Relaxed structures: Im-3m Li(100) on Pnma Cr3C2(001)

5 cells of Li(100) on 4 of Cr3C2(001), with [012] along [1-20]; the film is strained by +1.6% and −1.1% in the plane and −0.2% along its normal. The learned potential PET-MAD placed the film on the substrate, for up to three pairs of terminations. DFT then relaxed up to 6 Å on each side of the interface, with the rest of the substrate held and the rest of the film rigid, and the same atoms of each slab alone.

The interface (C32Cr48Li35), relaxed in r2SCAN+rVV10:
115
Lattice="5.5796 5.4321 0 -5.5796 5.4321 0 0 0 35.84" pbc="T T F"
C -0.702 3.154 7.139
C 2.088 3.154 7.139
C -0.702 8.586 7.139
C 2.088 8.586 7.139
Cr 0.694 1.8 7.3
Cr -2.096 7.232 7.3
Cr 0.694 7.232 7.3
Cr 3.484 7.232 7.3
Cr -2.095 4.395 7.681
Cr 0.695 4.395 7.681
Cr 3.485 4.395 7.681
Cr 0.695 9.827 7.681
C -3.49 5.895 7.869
C -0.7 5.895 7.869
C 2.09 5.895 7.869
C 4.88 5.895 7.869
Cr -0.698 2.804 9.227
Cr 2.092 2.804 9.227
Cr -0.698 8.236 9.227
Cr 2.092 8.236 9.227
Cr 0.694 0.763 9.444
Cr -2.095 6.195 9.444
Cr 0.694 6.195 9.444
Cr 3.484 6.195 9.444
C -2.093 4.19 9.673
C 0.697 4.19 9.673
C 3.487 4.19 9.673
C 0.697 9.622 9.673
C -0.699 1.323 10.806
C -3.489 6.755 10.806
C -0.699 6.755 10.806
C 2.091 6.755 10.806
Cr -3.489 4.733 11.027
Cr -0.7 4.733 11.027
Cr 2.09 4.733 11.027
Cr -0.7 10.165 11.027
Cr -2.094 2.659 11.405
Cr 0.695 2.659 11.405
Cr -2.094 8.091 11.405
Cr 0.695 8.091 11.405
C -4.884 4.894 12.547
C -2.095 4.892 12.544
C 0.695 4.893 12.546
C 3.485 4.894 12.545
Cr -0.702 1.028 12.834
Cr -3.49 6.46 12.832
Cr -0.7 6.461 12.833
Cr 2.091 6.462 12.834
Cr -3.489 3.713 13.348
Cr -0.699 3.71 13.346
Cr 2.091 3.713 13.345
Cr -0.701 9.146 13.347
C -2.095 2.158 13.694
C 0.694 2.157 13.69
C -2.094 7.591 13.688
C 0.696 7.592 13.691
Cr -4.885 5.465 14.733
Cr -2.093 5.467 14.728
Cr 0.696 5.466 14.732
Cr 3.484 5.466 14.735
Cr -0.697 2.093 15.271
Cr 2.086 2.095 15.26
C -3.494 4.102 15.319
C -0.696 4.095 15.31
C 2.084 4.1 15.31
Cr -0.694 7.532 15.267
Cr 2.087 7.532 15.272
C -0.697 9.536 15.318
C 0.696 1.445 16.603
Cr -2.093 3.577 16.596
Cr 0.7 3.569 16.602
Cr 3.479 3.568 16.586
C -2.093 6.881 16.58
C 0.695 6.875 16.592
C 3.484 6.877 16.584
Cr 0.691 9.015 16.614
Cr -3.476 5.475 16.848
Cr -0.702 5.458 16.834
Cr 2.099 5.457 16.854
Cr 4.867 5.462 16.868
Li -0.663 2.131 18.29
Li -0.75 7.51 18.268
Li 2.08 7.555 18.27
Li 2.08 2.092 18.402
Li 3.472 4.466 19.187
Li -2.058 4.625 19.18
Li 0.685 4.799 19.176
Li -4.861 4.91 19.225
Li 3.511 6.871 20.575
Li 0.564 7.753 20.687
Li 0.491 2.453 21.535
Li -2.074 6.874 21.497
Li -2.905 3.794 21.935
Li 1.47 5.444 21.972
Li -0.73 10.074 21.956
Li 2.61 3.557 23.644
Li -0.738 4.643 23.644
Li -4.085 5.73 23.644
Li 3.726 6.816 23.644
Li 0.378 7.902 23.644
Li 0.379 2.472 25.324
Li -2.969 3.559 25.324
Li 1.495 5.732 25.324
Li -1.853 6.818 25.324
Li -0.737 10.077 25.324
Li 2.613 3.563 26.993
Li -0.735 4.649 26.993
Li -4.082 5.736 26.993
Li 3.729 6.822 26.993
Li 0.381 7.908 26.993
Li 0.382 2.475 28.837
Li -2.966 3.562 28.837
Li 1.498 5.734 28.837
Li -1.85 6.821 28.837
Li -0.734 10.08 28.837

The strained slab of Im-3m Li(100) alone (Li35), relaxed in r2SCAN+rVV10:
35
Lattice="5.5796 5.4321 0 -5.5796 5.4321 0 0 0 24" pbc="T T F"
Li 0.371 2.517 6.607
Li -2.977 3.602 6.605
Li 1.481 5.777 6.606
Li -1.866 6.862 6.609
Li -0.75 10.121 6.6
Li 2.602 3.605 8.544
Li -0.748 4.687 8.545
Li -4.099 5.772 8.544
Li 3.718 6.859 8.543
Li 0.367 7.952 8.542
Li 0.37 2.516 10.321
Li -2.979 3.601 10.321
Li 1.483 5.777 10.321
Li -1.864 6.861 10.319
Li -0.748 10.12 10.325
Li 2.601 3.603 11.992
Li -0.747 4.689 11.992
Li -4.095 5.776 11.992
Li 3.717 6.862 11.992
Li 0.369 7.948 11.992
Li 0.37 2.518 13.672
Li -2.978 3.605 13.672
Li 1.486 5.778 13.672
Li -1.862 6.864 13.672
Li -0.746 10.123 13.672
Li 2.604 3.609 15.341
Li -0.744 4.695 15.341
Li -4.092 5.782 15.341
Li 3.72 6.868 15.341
Li 0.372 7.954 15.341
Li 0.373 2.521 17.186
Li -2.975 3.607 17.186
Li 1.488 5.78 17.186
Li -1.859 6.867 17.186
Li -0.743 10.126 17.186

The interface (C32Cr48Li35), relaxed in r2SCAN+rVV10:
115
Lattice="5.5796 5.4321 0 -5.5796 5.4321 0 0 0 34.56" pbc="T T F"
Cr -4.88 5.384 6.633
Cr -2.09 5.384 6.633
Cr 0.7 5.384 6.633
Cr 3.489 5.384 6.633
Cr -0.701 1.985 6.808
Cr -3.491 7.417 6.808
Cr -0.701 7.417 6.808
Cr 2.088 7.417 6.808
C -3.486 4.061 7.058
C -0.696 4.061 7.058
C 2.094 4.061 7.058
C -0.696 9.493 7.058
C 0.695 1.438 8.088
C -2.095 6.87 8.088
C 0.695 6.87 8.088
C 3.485 6.87 8.088
Cr -2.092 3.42 8.3
Cr 0.698 3.42 8.3
Cr 3.488 3.42 8.3
Cr 0.698 8.852 8.3
Cr -3.487 5.496 8.688
Cr -0.697 5.496 8.688
Cr 2.093 5.496 8.688
Cr 4.882 5.496 8.688
C -0.697 3.276 9.867
C 2.093 3.276 9.867
C -0.697 8.708 9.867
C 2.093 8.708 9.867
Cr 0.698 1.73 10.134
Cr -2.092 7.162 10.134
Cr 0.698 7.162 10.134
Cr 3.487 7.162 10.134
Cr -2.093 4.431 10.673
Cr 0.697 4.431 10.673
Cr 3.487 4.431 10.673
Cr 0.697 9.864 10.673
C -3.487 5.989 10.938
C -0.697 5.989 10.938
C 2.093 5.989 10.938
C 4.883 5.989 10.938
Cr -0.696 2.804 12.11
Cr 2.093 2.805 12.111
Cr -0.698 8.236 12.108
Cr 2.093 8.237 12.108
Cr 0.698 0.74 12.465
Cr -2.093 6.171 12.464
Cr 0.698 6.169 12.464
Cr 3.489 6.17 12.466
C -2.092 4.151 12.691
C 0.698 4.152 12.691
C 3.488 4.154 12.689
C 0.699 9.585 12.689
C -0.695 1.313 13.8
C -3.487 6.747 13.799
C -0.698 6.743 13.797
C 2.094 6.745 13.797
Cr -3.486 4.725 14.053
Cr -0.697 4.721 14.053
Cr 2.093 4.726 14.056
Cr -0.696 10.158 14.055
Cr -2.092 8.097 14.247
Cr 0.696 8.092 14.241
Cr -2.091 2.659 14.252
Cr 0.702 2.663 14.256
C -4.881 5.032 15.583
C -2.089 5.028 15.588
C 0.695 5.019 15.58
C 3.49 5.021 15.578
Cr -0.691 1.095 15.836
Cr -3.479 6.523 15.846
Cr -0.703 6.518 15.835
Cr 2.088 6.525 15.844
Cr -3.485 3.713 16.209
Cr -0.701 3.699 16.224
Cr 2.093 3.709 16.233
Cr -0.692 9.142 16.236
C -2.096 2.341 16.345
C -2.087 7.784 16.3
C 0.696 7.784 16.285
C 0.701 2.342 16.351
Li 3.507 5.396 17.745
Li 0.642 5.301 17.781
Li -4.842 5.375 17.79
Li -2.078 5.288 17.894
Li 0.761 7.835 18.318
Li -2.088 7.872 18.347
Li -2.138 2.533 18.457
Li 0.698 2.503 18.491
Li -0.597 9.771 19.872
Li 2.13 5.095 19.964
Li -0.576 4.427 20.707
Li -3.573 5.247 20.733
Li -1.287 1.331 21.056
Li 0.823 7.457 21.146
Li -2.633 8.156 21.171
Li 0.801 2.039 22.877
Li -2.547 3.125 22.877
Li 1.917 5.298 22.877
Li -1.431 6.384 22.877
Li -0.315 9.643 22.877
Li 3.033 3.127 24.558
Li -0.314 4.213 24.558
Li -3.662 5.3 24.558
Li 4.149 6.386 24.558
Li 0.802 7.473 24.558
Li 0.804 2.045 26.226
Li -2.543 3.131 26.226
Li 1.92 5.304 26.226
Li -1.428 6.39 26.226
Li -0.312 9.649 26.226
Li 3.036 3.13 28.071
Li -0.311 4.216 28.071
Li -3.659 5.303 28.071
Li 4.152 6.389 28.071
Li 0.805 7.475 28.071
